Relaxed point defects in ZnPSeS2 (C2/m)

Each is one defect in a periodic cell, named by the atoms that it adds and removes. Nearby atoms may have rearranged, and its site needn't be the most stable one. Unless it was free, the lattice is the bulk crystal's, which may come from another functional.

One S vacancy (P10S19Se10Zn10, charge -1, atomic moments summing to 0.6 μB), relaxed in r2SCAN+rVV10:
49
Lattice="0 -10.396 0 8.1124 0 -6.6268 7.1598 -5.198 6.6109" pbc="T T T"
P 8.273 -5.203 -5.292
Se 9.065 -10.043 -5.132
S 9.048 -3.264 -5.101
S 5.982 -8.759 -4.872
Se 6.044 -5.186 -4.901
Se 5.175 -10.52 -1.737
Se 11.204 -10.427 -1.721
Se 8.113 -5.245 -1.716
S 8.144 -12.148 -1.589
S 8.143 -8.72 -1.589
S 5.016 -6.92 -1.567
S 11.16 -6.928 -1.568
S 5.068 -3.506 -1.587
S 2.047 -1.767 -1.636
S 11.225 -3.479 -1.525
P 3.04 -10.451 -1.263
P 9.121 -10.445 -1.11
P 6.012 -5.212 -1.102
P 12.167 -5.228 -1.083
Zn 0.842 -8.184 -0.154
Zn 6.103 -8.683 -0.101
Zn 6.066 -12.187 0.029
Zn 12.216 -8.716 0.026
Zn 9.163 -7.011 -0.028
Zn 15.123 -6.897 -0.036
Zn 3.06 -6.826 0.026
Zn 9.186 -3.456 -0.022
Zn 2.931 -3.382 0.023
Zn 12.364 -12.274 0.153
P 3.083 -10.309 0.956
P 9.182 -10.436 1.091
P 6.095 -5.208 1.099
P 12.223 -5.223 1.124
S 4.13 -8.66 1.463
S 10.151 -12.135 1.592
S 3.95 -12.025 1.574
S 10.127 -8.72 1.577
S 7.048 -6.914 1.584
S 13.169 -6.943 1.595
Se 10.085 -5.272 1.634
S 7.059 -3.489 1.57
Se 7.08 -10.415 1.698
Se 3.975 -5.135 1.72
S 9.348 -14.019 4.575
Se 9.16 -10.339 4.928
Se 6.105 -5.262 4.87
S 6.084 -8.794 5.069
S 6.285 -12.223 5.295
P 7.124 -10.394 5.742

One S vacancy (P10S19Se10Zn10, charge -3, atomic moments summing to 0.6 μB), loosely relaxed in r2SCAN+rVV10:
49
Lattice="0 -10.396 0 8.1124 0 -6.6268 7.1598 -5.198 6.6109" pbc="T T T"
P 8.165 -5.244 -5.393
S 9.016 -3.353 -5.14
Se 9.208 -10.393 -4.993
S 6.16 -1.57 -5.02
Se 11.233 -10.331 -1.774
S 2.22 -8.812 -1.753
S 8.221 -12.057 -1.706
Se 5.242 -10.515 -1.661
S 8.175 -8.645 -1.657
Se 8.108 -5.209 -1.684
S 2.129 -1.776 -1.667
S 11.238 -3.449 -1.622
S 5.172 -6.945 -1.523
S 11.242 -6.847 -1.525
S 4.991 -3.595 -1.437
P 9.139 -10.345 -1.189
P 3.119 -10.513 -1.144
P 12.214 -5.131 -1.083
P 6.024 -5.244 -0.871
Zn 9.206 -3.441 -0.194
Zn 6.065 -8.529 0.047
Zn 12.289 -8.516 -0.027
Zn 2.282 -7.147 -0.043
Zn 9.058 -6.886 0.031
Zn 6.082 -12.271 0.079
Zn 12.231 -11.946 0.05
Zn 3 -3.878 0.26
P 9.243 -10.335 1.013
P 3.209 -10.556 1.075
P 12.342 -5.09 1.12
P 6.127 -5.087 1.363
S 7.441 -3.386 1.384
S 10.243 -12.009 1.52
S 10.167 -8.599 1.502
S 13.316 -13.751 1.557
S 4.07 -12.345 1.569
Se 7.154 -10.319 1.634
S 7.201 -6.866 1.61
Se 3.352 -5.866 1.585
Se 13.14 -10.18 1.659
S 4.227 -8.969 1.685
Se 10.256 -5.087 1.707
Se 9.06 -10.435 4.814
Se 6.206 -5.096 4.907
S 5.991 -11.994 5.041
S 6.133 -8.618 5.022
P 7.038 -10.345 5.616
Zn 7.293 -6.951 6.481
Zn 7.175 -13.71 6.596

One interstitial Zn atom (P10S20Se10Zn11, charge +2), relaxed in r2SCAN+rVV10:
51
Lattice="0 -10.396 0 8.1124 0 -6.6268 7.1598 -5.198 6.6109" pbc="T T T"
Zn 8.145 -1.578 -6.484
P 8.162 -5.175 -5.587
S 9.15 -6.878 -5.109
S 9.131 -3.461 -5.105
Se 6.078 -5.206 -4.941
Se 9.177 -10.334 -4.803
Se 5.068 -10.481 -1.753
Se 8.145 -5.202 -1.73
Se 11.216 -10.379 -1.647
S 8.183 -8.679 -1.57
S 5.052 -6.914 -1.618
S 11.267 -6.927 -1.629
S 5.043 -3.551 -1.612
S 11.199 -3.483 -1.605
S 8.151 -12.122 -1.538
S 2.038 -8.686 -1.545
S 1.998 -1.701 -1.502
P 6.058 -5.231 -1.095
P 12.185 -5.182 -1.125
P 2.992 -10.395 -1.046
P 9.117 -10.41 -1.047
Zn 6.098 -8.677 -0.334
Zn 9.311 -6.936 -0.151
Zn 6.032 -12.281 -0.132
Zn 3.001 -6.827 -0.138
Zn 12.227 -12.177 -0.005
Zn 0.007 -8.635 0.008
Zn 3.019 -3.445 -0.004
Zn 9.191 -3.447 -0.004
Zn 12.101 -8.63 0.121
P 6.102 -5.179 1.115
P 12.28 -5.196 1.073
P 3.142 -10.436 1.162
P 9.253 -10.394 1.153
S 4.073 -8.639 1.543
S 13.26 -13.888 1.563
S 4.137 -12.116 1.622
S 10.204 -12.107 1.625
S 10.123 -8.641 1.643
S 7.172 -6.884 1.56
S 13.246 -6.917 1.557
S 7.09 -3.487 1.571
Se 7.113 -10.518 1.699
Se 4.014 -5.23 1.712
Se 10.169 -5.219 1.663
Zn 6.085 -8.553 2.782
Se 9.191 -10.351 4.807
Se 6.181 -5.204 4.91
S 6.135 -12.146 4.974
S 6.119 -8.7 5.051
P 7.114 -10.463 5.449

One interstitial Zn atom (P10S20Se10Zn11, charge -2), loosely relaxed in r2SCAN+rVV10:
51
Lattice="0 -10.396 0 8.1124 0 -6.6268 7.1598 -5.198 6.6109" pbc="T T T"
Zn 8.113 -1.663 -6.53
P 8.196 -5.164 -5.471
S 9.206 -6.866 -5.067
S 9.214 -3.457 -5.058
S 6.182 -8.88 -5.006
Se 9.026 -10.346 -4.901
Se 6.142 -5.221 -4.918
Se 11.44 -10.22 -2.082
Se 5.012 -10.415 -1.778
S 11.177 -3.559 -1.807
S 11.205 -6.92 -1.694
Se 8.145 -5.263 -1.664
S 1.95 -1.702 -1.584
S 5.075 -6.891 -1.531
S 5.066 -3.501 -1.539
S 7.941 -12.15 -1.293
S 8.131 -8.779 -1.311
P 2.942 -10.382 -1.189
P 12.149 -5.218 -1.208
P 6.074 -5.18 -1.037
P 9.08 -10.538 -0.666
Zn 12.151 -11.982 -0.642
Zn 12.063 -8.774 -0.102
Zn 6.097 -8.607 -0.086
Zn 3.004 -6.844 -0.103
Zn 15.245 -13.869 -0.015
Zn 3.063 -3.458 -0.03
Zn 9.243 -3.402 -0.013
Zn 9.196 -7.194 0.121
Zn 6.064 -12.067 0.187
P 2.978 -10.367 1.009
P 12.295 -5.266 1.001
S 10.774 -12.305 1.178
P 6.188 -5.152 1.166
S 13.185 -7.05 1.406
S 3.933 -12.082 1.536
P 9.344 -10.706 1.526
S 3.826 -8.577 1.465
S 10.331 -8.818 1.602
Se 10.173 -5.312 1.598
Se 6.773 -10.178 1.66
S 7.085 -6.864 1.685
Se 4.069 -5.164 1.713
S 7.129 -3.443 1.672
Zn 5.181 -9.803 3.249
Se 9.254 -10.367 4.843
Se 6.15 -5.198 4.859
S 9.118 -13.877 4.963
S 6.274 -12.116 5.035
S 6.317 -8.624 5.078
P 7.209 -10.372 5.57

One interstitial Zn atom (P10S20Se10Zn11, charge -1, atomic moments summing to 0.6 μB), loosely relaxed in r2SCAN+rVV10:
51
Lattice="0 -10.396 0 8.1124 0 -6.6268 7.1598 -5.198 6.6109" pbc="T T T"
Zn 8.122 -1.649 -6.565
P 8.211 -5.179 -5.556
S 9.237 -6.87 -5.146
S 9.221 -3.472 -5.147
Se 6.161 -5.249 -4.953
Se 9.026 -10.352 -4.899
Se 11.285 -10.319 -1.892
Se 5.047 -10.428 -1.722
S 11.224 -6.941 -1.668
Se 8.166 -5.239 -1.676
S 11.182 -3.555 -1.731
S 5.104 -3.503 -1.555
S 5.11 -6.931 -1.524
S 8.005 -12.124 -1.332
S 8.103 -8.74 -1.337
P 2.953 -10.394 -1.187
P 12.164 -5.228 -1.186
P 6.082 -5.203 -1.051
P 9.029 -10.468 -0.738
Zn 12.225 -12.062 -0.458
Zn 3.027 -6.819 -0.185
Zn 12.154 -8.728 -0.051
Zn 3.078 -3.462 -0.114
Zn 15.266 -13.859 -0.019
Zn 9.214 -3.432 0.035
Zn 6.105 -8.667 0.082
Zn 9.209 -7.082 0.071
Zn 6.054 -12.057 0.222
P 2.963 -10.4 1.008
P 12.322 -5.243 1.019
P 6.191 -5.178 1.148
S 10.683 -12.255 1.298
P 9.414 -10.586 1.423
S 3.889 -12.119 1.548
S 3.817 -8.596 1.471
S 13.257 -6.99 1.467
S 13.316 -13.992 1.559
S 10.376 -8.734 1.563
Se 10.21 -5.28 1.642
S 7.141 -3.462 1.642
S 7.119 -6.887 1.667
Se 4.073 -5.174 1.69
Se 6.721 -10.294 1.839
Zn 4.969 -9.771 3.264
Se 9.224 -10.37 4.742
S 9.142 -13.888 4.948
Se 6.157 -5.206 4.851
S 6.235 -12.145 4.989
S 6.216 -8.661 5.047
S 9.121 -6.906 4.992
P 7.177 -10.403 5.484

One interstitial P atom (P11S20Se10Zn10, charge +1), loosely relaxed in r2SCAN+rVV10:
51
Lattice="0 -10.396 0 8.1124 0 -6.6268 7.1598 -5.198 6.6109" pbc="T T T"
Zn 8.101 -1.797 -6.595
P 8.203 -5.226 -5.617
S 9.133 -6.978 -5.172
S 9.267 -3.589 -5.112
Se 8.983 -10.502 -4.876
Se 6.131 -5.141 -4.95
S 5.233 -6.624 -1.961
Se 8.266 -4.968 -1.762
Se 11.202 -10.423 -1.631
Se 5.055 -10.235 -1.592
S 8.161 -8.6 -1.562
S 11.192 -6.891 -1.581
S 11.252 -3.44 -1.593
S 8.105 -12.006 -1.544
S 2.048 -1.729 -1.535
S 5.122 -3.336 -1.449
P 6.153 -5.081 -1.182
P 12.167 -5.17 -1.099
P 2.98 -10.403 -1.009
P 9.103 -10.337 -1.046
Zn 2.475 -7.12 -0.525
Zn 9.293 -6.739 -0.119
Zn 3.023 -3.442 -0.138
Zn 15.125 -13.905 -0.034
Zn 6.083 -12.036 0.041
Zn 12.22 -8.627 -0.009
Zn 9.203 -3.325 -0.017
Zn 12.214 -12.137 0.075
Zn 6.569 -8.514 0.193
P 4.408 -7.68 0.56
P 6.385 -5.187 1.043
P 9.244 -10.347 1.149
P 12.302 -5.17 1.098
P 2.974 -10.542 1.244
S 13.287 -13.852 1.574
S 4.005 -12.246 1.603
S 10.156 -12.104 1.6
S 10.247 -8.677 1.635
S 13.216 -6.91 1.578
S 7.543 -6.75 1.597
S 7.065 -3.415 1.649
Se 4.292 -5.642 1.696
Se 10.236 -5.126 1.72
Se 7.12 -10.345 1.77
S 3.909 -8.994 2.242
Se 9.197 -10.372 4.764
S 8.948 -14.123 4.863
S 6.1 -12.064 4.945
Se 6.125 -5.206 4.888
S 6.161 -8.62 5.017
P 7.079 -10.373 5.428

One interstitial P atom (P11S20Se10Zn10, charge +3), relaxed in r2SCAN+rVV10:
51
Lattice="0 -10.396 0 8.1124 0 -6.6268 7.1598 -5.198 6.6109" pbc="T T T"
Zn 8.196 -1.895 -6.471
Zn 8.269 -8.504 -6.384
P 8.258 -5.235 -5.44
S 9.308 -6.908 -4.959
S 9.274 -3.544 -4.996
Se 9.107 -10.44 -4.932
Se 6.179 -5.318 -4.739
S 11.216 -6.689 -1.976
Se 5.011 -10.503 -1.879
Se 11.27 -10.249 -1.67
S 11.153 -3.292 -1.652
S 8.153 -12.051 -1.617
S 8.205 -8.624 -1.594
Se 8.19 -5.231 -1.633
S 5.117 -6.951 -1.49
S 5.117 -3.523 -1.549
P 2.927 -10.428 -1.196
P 12.082 -4.99 -1.216
P 9.145 -10.362 -1.104
P 6.088 -5.224 -1.038
Zn 6.117 -8.867 -0.285
Zn 2.929 -3.297 -0.278
Zn 3.003 -7.081 -0.174
Zn 6.116 -12.118 -0.021
Zn 12.227 -12.083 0.003
Zn 9.148 -3.359 -0.013
Zn 8.993 -7.058 0.145
Zn 12.223 -8.894 0.293
P 3.072 -10.483 1.007
P 12.259 -5.222 0.96
P 9.201 -10.384 1.101
P 6.301 -5.097 1.14
S 4.083 -8.764 1.406
S 13.214 -6.953 1.409
S 13.253 -13.933 1.476
S 4.042 -12.195 1.461
S 10.205 -12.074 1.582
S 10.156 -8.663 1.621
Se 10.18 -5.214 1.59
S 7.179 -3.356 1.591
Se 7.074 -10.303 1.653
S 7.174 -6.788 1.783
Se 4.173 -5.216 1.833
P 4.929 -6.837 3.357
Se 6.065 -5.24 4.682
Se 9.233 -10.432 4.905
S 9.03 -6.892 4.913
S 9.064 -13.935 4.98
S 6.178 -12.187 5.142
S 6.153 -8.758 5.201
P 7.154 -10.476 5.596

One interstitial P atom (P11S20Se10Zn10, charge +5), loosely relaxed in r2SCAN+rVV10:
51
Lattice="0 -10.396 0 8.1124 0 -6.6268 7.1598 -5.198 6.6109" pbc="T T T"
Zn 8.104 -1.408 -6.189
P 8.058 -5.068 -5.755
S 9.008 -6.782 -5.202
S 9.076 -3.401 -5.208
S 6.069 -1.572 -4.797
Se 9.307 -10.221 -4.655
Se 5.032 -10.687 -1.824
S 8.412 -8.663 -1.704
S 4.935 -6.86 -1.715
Se 8.15 -5.289 -1.69
Se 11.247 -10.432 -1.624
S 5.076 -3.614 -1.561
S 11.28 -3.547 -1.65
S 2.11 -8.653 -1.46
Zn 6.195 -8.688 -1.528
S 8.129 -12.168 -1.447
S 11.387 -7.002 -1.444
S 1.982 -1.642 -1.43
P 9.166 -10.455 -1.059
P 3.023 -10.381 -0.977
P 6.071 -5.308 -1.048
P 12.248 -5.202 -0.998
Zn 2.919 -6.76 -0.151
Zn 6.022 -12.369 -0.1
Zn 12.288 -12.185 -0.127
Zn 9.36 -6.889 -0.119
Zn 2.965 -3.447 -0.083
Zn 9.347 -3.444 -0.117
Zn 12.075 -8.407 0.423
P 9.31 -10.328 1.137
P 3.208 -10.545 1.235
P 5.953 -5.25 1.18
P 12.244 -5.096 1.202
S 13.221 -13.765 1.606
Se 13.161 -10.328 1.555
S 4.196 -12.218 1.663
S 10.114 -12.041 1.719
S 10.016 -8.526 1.7
Se 3.869 -5.31 1.728
Se 10.092 -5.082 1.688
S 7.057 -3.686 1.7
Se 7.156 -10.643 1.844
S 4.047 -8.68 1.913
S 7.102 -6.951 1.931
P 6.074 -8.733 2.465
S 6.133 -8.736 4.583
Se 9.232 -10.327 4.723
S 6.156 -12.195 4.841
Se 6.265 -5.266 5.11
P 7.135 -10.5 5.244
Zn 7.125 -13.747 6.579

One interstitial P atom (P11S20Se10Zn10, charge -1), loosely relaxed in r2SCAN+rVV10:
51
Lattice="0 -10.396 0 8.1124 0 -6.6268 7.1598 -5.198 6.6109" pbc="T T T"
P 8.16 -5.154 -5.484
S 9.145 -6.843 -4.972
S 9.126 -3.424 -5.032
Se 9.104 -10.373 -4.932
Se 6.092 -5.147 -4.848
S 8.327 -8.79 -2.022
Se 5.075 -10.302 -1.781
S 4.966 -6.671 -1.664
Se 8.094 -4.863 -1.673
S 8.218 -12.089 -1.599
Se 11.308 -10.428 -1.637
S 2.007 -8.664 -1.595
S 11.155 -3.565 -1.601
S 11.293 -6.951 -1.522
S 2.054 -1.722 -1.515
S 5.053 -3.378 -1.419
P 2.962 -10.376 -1.1
P 9.165 -10.371 -1.149
P 12.161 -5.166 -0.968
P 6.027 -5.095 -0.954
Zn 9.166 -6.796 -0.605
Zn 6.244 -11.967 -0.155
Zn 5.551 -8.484 -0.242
Zn 15.237 -13.852 0.007
Zn 12.154 -12.248 -0.044
Zn 2.874 -6.869 0.026
Zn 12.153 -8.641 0.135
Zn 15.139 -6.952 0.059
Zn 3.059 -3.395 0.138
Zn 8.862 -3.55 0.517
S 7.491 -7.775 0.638
P 9.251 -10.484 1.119
P 3.07 -10.367 1.104
P 12.178 -5.128 1.225
P 6.083 -5.021 1.298
S 13.318 -13.813 1.505
S 10.217 -12.278 1.484
S 4.097 -11.997 1.618
S 3.992 -8.601 1.559
S 13.233 -6.872 1.607
S 6.823 -3.174 1.714
Se 7.203 -10.658 1.834
S 10.361 -8.978 1.815
Se 9.479 -5.569 1.847
Se 3.976 -5.217 1.801
P 7.36 -6.501 2.281
Se 9.196 -10.365 4.946
Se 6.14 -5.198 4.99
S 6.174 -12.107 5.075
S 6.133 -8.688 5.054
P 7.098 -10.377 5.555

One interstitial P atom (P11S20Se10Zn10, charge -3), loosely relaxed in r2SCAN+rVV10:
51
Lattice="0 -10.396 0 8.1124 0 -6.6268 7.1598 -5.198 6.6109" pbc="T T T"
P 8.173 -5.271 -5.6
Zn 7.964 -1.983 -5.445
S 9.21 -6.967 -5.164
S 6.048 -8.718 -4.938
Se 6.151 -5.246 -4.897
Se 9.096 -10.328 -4.834
S 9.352 -3.749 -4.841
S 5.77 -1.686 -4.667
Se 11.799 -10.215 -2.182
Se 8.096 -5.265 -1.726
S 11.145 -3.538 -1.683
Se 5.101 -10.385 -1.644
S 5.007 -6.908 -1.611
S 11.184 -6.852 -1.646
S 5.043 -3.522 -1.553
S 7.918 -12.193 -1.496
S 7.937 -8.722 -1.494
P 9.096 -10.464 -1.399
P 2.966 -10.404 -1.227
P 6.003 -5.244 -1.099
P 12.182 -5.185 -1.102
Zn 12.301 -12.03 -0.553
Zn 12.312 -8.652 -0.248
Zn 2.944 -6.86 -0.218
Zn 2.866 -3.369 -0.181
Zn 9.151 -7.066 -0.07
Zn 9.191 -3.412 -0.093
Zn 15.115 -13.901 0.103
Zn 6.044 -12.196 0.099
Zn 6.154 -8.861 0.191
P 9.363 -10.493 0.758
P 3.031 -10.445 0.975
S 10.574 -12.119 1.11
P 6.148 -5.274 1.1
P 12.216 -5.17 1.146
S 10.396 -8.755 1.217
S 3.935 -8.693 1.416
S 3.898 -12.21 1.48
S 7.133 -6.979 1.582
Se 10.075 -5.174 1.612
S 7.101 -3.556 1.584
Se 4.074 -5.28 1.699
Se 6.914 -10.545 1.945
P 5.71 -9.53 3.583
Se 9.111 -10.282 4.797
S 9.202 -6.873 4.836
S 9.153 -13.904 4.936
Se 6.124 -5.121 4.921
S 6.322 -12.309 5.159
P 6.95 -10.202 5.376
S 6.433 -8.052 5.783

One interstitial P atom (P11S20Se10Zn10, charge +2, atomic moments summing to 0.6 μB), loosely relaxed in r2SCAN+rVV10:
51
Lattice="0 -10.396 0 8.1124 0 -6.6268 7.1598 -5.198 6.6109" pbc="T T T"
Zn 8.134 -1.785 -6.589
Zn 8.134 -8.598 -6.513
P 8.256 -5.23 -5.476
Se 9.125 -10.457 -4.968
S 9.25 -6.954 -5.037
S 9.24 -3.529 -5.033
Se 6.174 -5.301 -4.768
Se 5.063 -10.529 -1.881
S 11.24 -6.624 -1.915
Se 11.268 -10.231 -1.668
S 8.189 -12.071 -1.613
S 8.194 -8.638 -1.585
Se 8.196 -5.248 -1.629
S 5.137 -3.543 -1.565
S 5.11 -6.951 -1.481
S 11.203 -3.263 -1.55
P 2.957 -10.438 -1.263
P 9.152 -10.366 -1.097
P 12.21 -4.94 -1.123
P 6.094 -5.235 -1.021
Zn 6.106 -8.867 -0.259
Zn 2.892 -3.307 -0.311
Zn 3.007 -7.073 -0.122
Zn 6.131 -12.157 -0.046
Zn 12.273 -12.084 0.047
Zn 9.184 -3.383 0.011
Zn 8.942 -7.047 0.172
Zn 12.216 -8.849 0.27
P 3.069 -10.533 0.928
P 12.269 -5.195 1.05
P 9.205 -10.391 1.108
P 6.288 -5.14 1.167
S 4.032 -12.251 1.392
S 4.089 -8.846 1.395
S 13.216 -6.95 1.449
S 13.236 -13.92 1.641
S 10.21 -12.067 1.61
S 10.149 -8.661 1.618
Se 10.168 -5.219 1.616
S 7.18 -3.392 1.596
Se 7.078 -10.339 1.653
S 7.152 -6.846 1.764
Se 4.155 -5.214 1.851
P 4.707 -6.936 3.324
S 9.06 -6.895 4.83
S 9.177 -13.902 4.926
Se 9.226 -10.429 4.887
Se 6.189 -5.047 4.916
S 6.169 -12.122 5.088
S 6.15 -8.702 5.161
P 7.139 -10.429 5.567

One interstitial P atom (P11S20Se10Zn10, charge +4, atomic moments summing to 0.7 μB), loosely relaxed in r2SCAN+rVV10:
51
Lattice="0 -10.396 0 8.1124 0 -6.6268 7.1598 -5.198 6.6109" pbc="T T T"
Zn 8.106 -8.618 -6.551
Zn 8.08 -1.449 -6.182
P 8.091 -5.09 -5.664
S 9.095 -3.397 -5.177
S 9.099 -6.771 -5.131
S 6.092 -8.642 -4.959
S 6.035 -1.663 -4.836
Se 9.266 -10.2 -4.642
Se 5.033 -10.604 -1.772
S 4.922 -6.799 -1.792
Se 8.145 -5.22 -1.84
S 5.003 -3.543 -1.719
S 8.178 -12.115 -1.588
Se 11.234 -10.359 -1.559
S 8.366 -8.618 -1.608
S 11.254 -3.542 -1.582
S 2.084 -8.641 -1.41
S 11.284 -6.969 -1.443
S 1.997 -1.639 -1.426
Zn 6.156 -8.601 -1.319
P 6.057 -5.198 -1.225
P 9.134 -10.432 -1.019
P 12.224 -5.22 -0.988
P 3.003 -10.37 -0.934
Zn 6.084 -1.967 -0.269
Zn 2.947 -6.701 -0.158
Zn 9.225 -6.804 -0.066
Zn 9.249 -3.489 -0.09
Zn 12.214 -12.187 -0.008
Zn 3.011 -3.411 -0.024
Zn 11.95 -8.501 0.375
P 6.109 -5.154 0.986
P 9.255 -10.403 1.192
P 12.252 -5.15 1.209
P 3.191 -10.526 1.281
S 7.122 -3.458 1.411
S 10.181 -12.112 1.648
Se 13.185 -10.348 1.626
S 7.266 -6.707 1.619
Se 4.03 -5.244 1.642
S 4.134 -12.214 1.702
S 4.275 -8.733 1.755
S 9.972 -8.62 1.779
Se 10.126 -5.136 1.759
Se 7.113 -10.877 1.895
P 6.23 -8.895 2.523
Se 9.168 -10.312 4.746
S 5.999 -8.902 4.664
S 6.139 -12.272 4.997
Se 6.234 -5.327 5.076
P 7.102 -10.556 5.36

One interstitial P atom (P11S20Se10Zn10, charge -2, atomic moments summing to 0.6 μB), loosely relaxed in r2SCAN+rVV10:
51
Lattice="0 -10.396 0 8.1124 0 -6.6268 7.1598 -5.198 6.6109" pbc="T T T"
Zn 8.079 -8.652 -6.572
Zn 8.015 -1.782 -6.518
P 8.149 -5.159 -5.459
S 9.142 -6.862 -4.985
S 9.149 -3.455 -5.017
Se 9.104 -10.394 -4.909
Se 6.095 -5.164 -4.778
S 8.445 -8.617 -2.136
Se 5.036 -10.395 -1.759
S 8.056 -11.871 -1.744
S 11.387 -3.495 -1.698
Se 11.277 -10.41 -1.631
S 1.953 -8.716 -1.569
Se 8.429 -4.563 -1.557
S 11.354 -6.919 -1.546
S 4.653 -6.752 -1.535
S 2.051 -1.777 -1.48
S 5.097 -3.464 -1.414
P 9.115 -10.263 -1.222
P 2.928 -10.403 -1.079
P 6.099 -5.241 -1.046
P 12.24 -5.147 -0.996
Zn 9.192 -6.663 -0.718
Zn 5.502 -8.522 -0.286
Zn 6.226 -12.068 -0.119
Zn 12.172 -12.222 -0.022
Zn 12.131 -8.634 0.14
Zn 2.917 -6.786 0.125
Zn 3.122 -3.43 0.083
S 7.483 -7.734 0.477
Zn 8.859 -3.639 0.677
P 9.191 -10.453 1.058
P 3.069 -10.391 1.124
P 6.093 -5.07 1.24
P 12.179 -5.126 1.2
S 10.171 -12.263 1.395
S 13.314 -13.82 1.537
S 4.072 -12.029 1.645
S 4.016 -8.653 1.597
S 13.217 -6.881 1.602
S 6.808 -3.228 1.744
Se 7.169 -10.629 1.816
S 10.338 -8.995 1.798
Se 3.999 -5.188 1.842
Se 9.458 -5.666 1.921
P 7.328 -6.598 2.229
Se 9.124 -10.36 4.939
Se 6.232 -5.225 5.033
S 6.129 -12.083 5.1
S 6.062 -8.682 5.113
P 7.057 -10.36 5.579

One interstitial Se atom (P10S20Se11Zn10, charge +2), loosely relaxed in r2SCAN+rVV10:
51
Lattice="0 -10.396 0 8.1124 0 -6.6268 7.1598 -5.198 6.6109" pbc="T T T"
P 8.179 -5.214 -5.535
S 9.182 -6.934 -5.137
S 9.204 -3.552 -5.062
Se 8.961 -10.569 -4.961
Se 6.086 -5.143 -4.882
Se 5.04 -10.494 -1.765
S 5.019 -6.757 -1.834
Se 8.174 -5.082 -1.849
Se 11.185 -10.421 -1.553
S 8.241 -8.603 -1.644
S 11.248 -6.865 -1.607
S 5.046 -3.479 -1.579
S 11.236 -3.411 -1.626
S 8.103 -12.045 -1.534
S 2.072 -8.596 -1.499
P 6.098 -5.151 -1.191
P 2.963 -10.349 -1.05
P 12.192 -5.12 -1.13
P 9.081 -10.358 -1.013
Zn 6.056 -8.543 -0.808
Zn 9.283 -6.786 -0.229
Zn 2.973 -6.717 -0.226
Zn 2.814 -3.283 -0.215
Zn 6.042 -12.187 -0.069
Zn 9.263 -3.361 -0.096
Zn 15.238 -13.813 -0.036
Zn 15.154 -6.974 -0.027
Zn 12.196 -12.109 0.137
Zn 12.191 -8.601 0.052
P 6.307 -5.174 1.026
P 12.295 -5.115 1.069
P 2.957 -10.639 1.151
P 9.193 -10.29 1.181
S 4.003 -12.345 1.473
S 7.05 -3.387 1.534
S 13.295 -13.818 1.569
S 13.153 -6.865 1.601
S 7.657 -6.596 1.596
Se 10.2 -5.036 1.647
S 10.047 -12.049 1.674
S 10.157 -8.606 1.654
Se 5.792 -8.255 1.671
Se 4.31 -5.799 1.745
Se 7.058 -10.484 1.885
S 3.594 -9.035 2.148
Se 9.135 -10.27 4.819
S 9.12 -6.775 4.903
Se 6.167 -5.15 4.878
S 6.086 -12.056 5.009
S 6.084 -8.63 5.092
P 7.041 -10.369 5.517

One interstitial Se atom (P10S20Se11Zn10, charge +4), relaxed in r2SCAN+rVV10:
51
Lattice="0 -10.396 0 8.1124 0 -6.6268 7.1598 -5.198 6.6109" pbc="T T T"
Zn 8.218 -1.845 -6.369
Zn 8.256 -8.523 -6.319
P 8.273 -5.221 -5.468
S 9.348 -6.882 -5.003
S 9.338 -3.552 -5.015
Se 9.148 -10.417 -4.843
Se 6.213 -5.287 -4.721
Se 4.969 -10.484 -1.915
S 11.166 -6.709 -1.885
Se 11.278 -10.258 -1.674
S 8.149 -12.047 -1.62
S 8.212 -8.62 -1.646
Se 8.17 -5.201 -1.642
S 11.181 -3.291 -1.65
S 5.115 -6.927 -1.481
S 5.082 -3.509 -1.517
P 2.91 -10.421 -1.16
P 12.068 -5.012 -1.2
P 9.151 -10.355 -1.127
P 6.081 -5.203 -1.017
Zn 6.145 -8.868 -0.357
Zn 2.945 -7.043 -0.291
Zn 2.916 -3.343 -0.277
Zn 6.118 -12.073 -0.064
Zn 9.22 -7.048 -0.054
Zn 9.202 -3.329 -0.05
Zn 12.226 -12.061 0.034
Zn 12.219 -8.885 0.305
P 12.269 -5.207 0.977
P 3.095 -10.474 1.052
P 9.2 -10.351 1.078
P 6.301 -5.006 1.156
S 4.091 -8.7 1.304
S 13.221 -6.934 1.448
S 13.254 -13.907 1.495
S 4.103 -12.157 1.492
S 10.196 -12.039 1.586
Se 7.068 -10.25 1.618
S 10.147 -8.617 1.587
Se 10.171 -5.195 1.579
S 7.213 -3.304 1.602
S 7.168 -6.73 1.843
Se 4.175 -5.192 1.879
Se 5.136 -6.969 3.267
Se 6.09 -5.22 4.73
Se 9.191 -10.409 4.818
S 8.983 -13.958 5.011
S 9.009 -6.888 4.983
S 6.141 -12.171 5.133
S 6.125 -8.722 5.269
P 7.135 -10.476 5.562

One interstitial Se atom (P10S20Se11Zn10, charge -2), loosely relaxed in r2SCAN+rVV10:
51
Lattice="0 -10.396 0 8.1124 0 -6.6268 7.1598 -5.198 6.6109" pbc="T T T"
Zn 7.896 -8.64 -6.363
P 8.192 -5.225 -5.538
Zn 8.029 -1.939 -5.541
S 9.201 -6.932 -5.07
S 5.989 -8.684 -4.851
Se 6.124 -5.188 -4.887
Se 9.161 -10.318 -4.843
S 9.353 -3.699 -4.782
Se 11.575 -10.169 -2.074
Se 8.118 -5.218 -1.757
S 8.059 -12.148 -1.686
Se 5.134 -10.367 -1.702
S 8.037 -8.649 -1.642
S 5.03 -6.894 -1.623
S 11.212 -6.81 -1.602
S 5.053 -3.506 -1.618
S 11.167 -3.47 -1.608
P 9.119 -10.391 -1.432
P 2.986 -10.397 -1.248
P 6.019 -5.212 -1.137
P 12.197 -5.132 -1.051
Zn 12.256 -11.949 -0.438
Zn 2.901 -6.923 -0.19
Zn 6.132 -12.159 -0.096
Zn 12.326 -8.575 -0.146
Zn 9.173 -6.966 -0.094
Zn 2.961 -3.382 -0.102
Zn 9.172 -3.428 -0.097
Zn 6.149 -8.693 -0.021
P 9.349 -10.417 0.713
P 3.098 -10.412 0.948
P 6.159 -5.223 1.058
S 10.416 -12.06 1.224
P 12.196 -5.143 1.179
S 10.27 -8.707 1.304
S 4 -8.65 1.37
S 4.039 -12.125 1.463
S 7.135 -6.94 1.527
S 7.12 -3.488 1.501
Se 7.331 -10.507 1.6
Se 4.091 -5.213 1.681
Se 10.064 -5.155 1.656
S 12.953 -6.893 1.867
Se 5.661 -9.765 3.542
S 9.179 -13.901 4.899
Se 9.124 -10.297 4.857
S 9.248 -6.894 4.868
Se 6.153 -5.092 5.009
S 6.287 -12.275 5.279
P 6.972 -10.197 5.44
S 6.454 -8.077 5.741
